Relaxed structures: P63/mmc Ti(0001) on Pnma BaSi2O5(100)

9 cells of Ti(0001) on 2 of BaSi2O5(100), with [2-1-10] along [01-1]; the film is strained by +4.2% and +0.6% in the plane and −1.7% along its normal. The learned potential PET-MAD placed the film on the substrate, for up to three pairs of terminations. DFT then relaxed up to 6 Å on each side of the interface, with the rest of the substrate held and the rest of the film rigid, and the same atoms of each slab alone.

The interface (Ba12O60Si24Ti45), relaxed in r2SCAN+rVV10:
141
Lattice="4.5807 7.658 0 -4.5807 7.658 0 0 0 43.2" pbc="T T F"
Ba -1.319 9.575 6.656
Ba 3.262 9.575 6.656
O 1.185 3.424 7.004
O -3.397 8.065 7.001
O 1.184 8.065 7.001
O 1.185 11.082 7.004
O 0.204 5.745 7.976
O 0.204 13.403 7.976
Si 0.653 4.213 8.259
Si -3.927 7.277 8.258
Si 0.653 7.277 8.258
Si 0.653 11.871 8.259
O -0.703 3.428 8.785
O -0.7 8.063 8.786
O 3.881 8.063 8.786
O -0.703 11.086 8.785
O 1.588 4.273 9.61
O -2.988 7.214 9.606
O 1.592 7.214 9.606
O 1.588 11.931 9.61
Si -1.661 3.472 10.11
Si -1.66 8.017 10.11
Si 2.921 8.017 10.11
Si -1.661 11.13 10.11
O -2.103 9.573 10.389
O 2.478 9.573 10.389
O -1.083 4.107 11.43
O -1.083 7.38 11.43
O 3.498 7.38 11.43
O -1.083 11.765 11.43
Ba 0.996 5.744 12
Ba 0.996 13.401 12
Ba -0.996 1.914 13.175
Ba -0.996 9.572 13.175
O 1.083 3.551 13.746
O -3.498 7.936 13.746
O 1.083 7.936 13.746
O 1.083 11.209 13.746
O -2.433 5.744 14.767
O 2.148 5.744 14.767
Si 1.669 4.201 15.061
Si -2.912 7.286 15.061
Si 1.669 7.286 15.061
Si 1.669 11.859 15.061
O -1.591 3.376 15.558
O -1.591 8.111 15.558
O 2.99 8.111 15.558
O -1.591 11.034 15.558
O 0.7 4.282 16.377
O -3.881 7.205 16.377
O 0.7 7.205 16.377
O 0.7 11.94 16.377
Si -0.622 3.457 16.874
Si -0.622 8.03 16.874
Si 3.959 8.03 16.874
Si -0.622 11.115 16.874
O -0.142 1.914 17.168
O -0.142 9.572 17.168
O -1.207 4.107 18.189
O -1.207 7.38 18.189
O 3.373 7.38 18.189
O -1.207 11.765 18.189
Ba -3.287 5.743 18.759
Ba 1.294 5.744 18.759
Ba -1.294 9.572 19.935
Ba 3.287 9.572 19.935
O -3.411 7.941 20.38
O 1.147 11.197 20.361
O 1.165 3.527 20.591
O 1.174 7.981 20.645
O 0.079 13.402 21.388
O 0.205 5.749 21.635
Si -3.949 7.268 21.701
Si 0.584 11.86 21.677
Si 0.691 4.209 21.934
Si 0.738 7.266 21.983
O -0.671 11.002 22.25
O 3.997 8.14 22.33
O -0.578 3.438 22.604
O -0.482 8.017 22.762
O -2.87 7.067 22.899
O 1.619 11.998 22.915
O 1.759 4.369 23.179
O 1.855 7.041 23.179
O 2.164 9.522 23.496
O -2.428 9.559 23.467
Si -1.86 3.365 23.601
Si 2.987 8.134 23.626
Si -1.643 10.969 23.576
Si -1.838 8.077 23.652
O -0.877 11.246 24.936
O 3.713 7.871 25.015
O -1.662 3.868 25.096
Ba 0.315 5.735 25.078
Ba 0.782 13.383 25.124
O -1.729 7.605 25.169
Ti 3.685 8.264 27.048
Ti -0.864 10.902 26.958
Ti -1.928 3.331 27.077
Ti -1.92 8.203 27.158
Ti 2.499 5.679 27.73
Ti 0.904 3.222 27.761
Ti 0.903 8.154 27.797
Ti -0.667 5.691 27.927
Ti 0.857 13.087 27.972
Ti -3.669 7.545 29.634
Ti -0.738 2.241 29.663
Ti -2.029 9.89 29.651
Ti 0.922 10.139 29.676
Ti 2.576 7.401 29.781
Ti -0.781 7.455 29.824
Ti -2.058 4.724 29.883
Ti 0.974 4.979 29.886
Ti -0.769 12.423 29.873
Ti 0.903 3.096 32.019
Ti -0.624 5.649 32.019
Ti 2.43 5.649 32.019
Ti -2.151 8.202 32.019
Ti 0.903 8.202 32.019
Ti 3.957 8.202 32.019
Ti -0.624 10.754 32.019
Ti 2.43 10.754 32.019
Ti 0.903 13.307 32.019
Ti -0.634 2.324 34.338
Ti -2.161 4.877 34.338
Ti 0.893 4.877 34.338
Ti -3.687 7.43 34.338
Ti -0.634 7.43 34.338
Ti 2.42 7.43 34.338
Ti -2.161 9.982 34.338
Ti 0.893 9.982 34.338
Ti -0.634 12.535 34.338
Ti 0.892 3.12 36.472
Ti -0.635 5.673 36.472
Ti 2.419 5.673 36.472
Ti -2.162 8.226 36.472
Ti 0.892 8.226 36.472
Ti 3.946 8.226 36.472
Ti -0.635 10.778 36.472
Ti 2.419 10.778 36.472
Ti 0.892 13.331 36.472

The strained slab of P63/mmc Ti(0001) alone (Ti45), relaxed in r2SCAN+rVV10:
45
Lattice="4.5807 7.658 0 -4.5807 7.658 0 0 0 22.4" pbc="T T F"
Ti 0.906 3.069 6.784
Ti -0.619 5.619 6.777
Ti 2.428 5.619 6.78
Ti -2.151 8.174 6.779
Ti 0.906 8.174 6.782
Ti 3.959 8.173 6.776
Ti -0.621 10.724 6.776
Ti 2.429 10.726 6.779
Ti 0.906 13.28 6.781
Ti -0.625 2.274 8.89
Ti -2.147 4.83 8.891
Ti 0.903 4.831 8.895
Ti -3.678 7.384 8.892
Ti -0.624 7.38 8.89
Ti 2.435 7.382 8.891
Ti -2.145 9.935 8.892
Ti 0.904 9.936 8.893
Ti -0.622 12.485 8.889
Ti 0.912 3.043 11.201
Ti -0.615 5.596 11.201
Ti 2.439 5.596 11.201
Ti -2.142 8.149 11.201
Ti 0.912 8.148 11.201
Ti 3.966 8.149 11.201
Ti -0.615 10.701 11.201
Ti 2.439 10.701 11.201
Ti 0.912 13.254 11.201
Ti -0.625 2.271 13.52
Ti -2.152 4.824 13.52
Ti 0.902 4.824 13.52
Ti -3.679 7.376 13.52
Ti -0.625 7.377 13.52
Ti 2.429 7.376 13.52
Ti -2.152 9.929 13.52
Ti 0.902 9.929 13.52
Ti -0.625 12.482 13.52
Ti 0.901 3.067 15.654
Ti -0.626 5.62 15.654
Ti 2.428 5.62 15.654
Ti -2.153 8.173 15.654
Ti 0.901 8.173 15.654
Ti 3.955 8.173 15.654
Ti -0.626 10.725 15.654
Ti 2.428 10.725 15.654
Ti 0.901 13.278 15.654
